Relaxed surfaces of Tl2Zn3S4 (Ibam)

Miller indices refer to the conventional cell with roughly a = 5.7 Å, b = 10.8 Å, c = 12.8 Å. A slab's termination, or an adsorbate's site, needn't be the most stable one. Unless it was free, the lattice is the bulk crystal's, which may come from another functional.

A (001) slab (16 S, 8 Tl and 12 Zn atoms), relaxed in r2SCAN:
36
Lattice="5.7081 0 0 0 10.8781 0 0 0 27.7236" pbc="T T F"
Tl 1.808 4.269 7.674
Tl 1.046 9.708 7.674
S 1.609 1.46 9.168
S 4.431 4.001 9.167
S 1.245 6.899 9.168
S 4.131 9.44 9.167
Zn 2.919 0.025 10.517
Zn 5.685 2.387 10.473
Zn 5.643 5.464 10.517
Zn 2.877 7.826 10.473
Zn 2.891 3.012 10.594
Zn 5.672 8.451 10.594
S 1.237 3.999 11.849
S 1.617 9.438 11.849
S 4.141 1.448 11.919
S 4.421 6.887 11.919
Tl 1.327 1.342 13.79
Tl 1.527 6.781 13.79
Tl 4.181 4.097 13.933
Tl 4.381 9.536 13.933
S 1.287 3.992 15.804
S 1.567 9.431 15.804
S 4.092 1.44 15.874
S 4.471 6.879 15.874
Zn 0.037 2.427 17.13
Zn 2.817 7.866 17.13
Zn 0.065 5.414 17.207
Zn 2.789 10.853 17.207
Zn 2.831 3.052 17.251
Zn 0.023 8.491 17.251
S 1.577 1.438 18.556
S 4.463 3.979 18.556
S 1.277 6.877 18.556
S 4.099 9.418 18.556
Tl 4.662 1.17 20.05
Tl 3.9 6.609 20.05

A (001) slab (16 S, 8 Tl and 12 Zn atoms), relaxed in r2SCAN with the first 14 atoms held:
36
Lattice="5.7081 0 0 0 10.8781 0 0 0 25.7513" pbc="T T F"
Tl 1.326 1.345 11.889
Tl 4.18 4.094 11.889
Tl 1.528 6.784 11.889
Tl 4.382 9.533 11.889
S 4.118 1.444 13.862
S 1.264 3.995 13.862
S 4.444 6.883 13.862
S 1.59 9.434 13.862
Zn 2.854 0 15.22
Zn 0 2.417 15.22
Zn 2.854 3.022 15.22
Zn 0 5.439 15.22
Zn 2.854 7.856 15.22
Zn 0 8.461 15.22
S 1.603 1.432 7.648
S 4.457 4.007 7.648
S 1.251 6.871 7.648
S 4.105 9.446 7.648
Zn 5.451 2.191 8.614
Zn 2.597 3.248 8.614
Zn 3.111 7.63 8.614
Zn 0.257 8.687 8.614
Zn 2.854 0 8.946
Zn 0 5.439 8.946
S 4.224 1.349 10.374
S 1.37 4.09 10.374
S 4.338 6.788 10.374
S 1.484 9.529 10.374
S 1.545 1.421 16.727
S 4.399 4.018 16.727
S 1.309 6.86 16.727
S 4.163 9.457 16.727
Tl 4.407 1.318 18.181
Tl 1.553 4.121 18.181
Tl 4.155 6.757 18.181
Tl 1.301 9.56 18.181
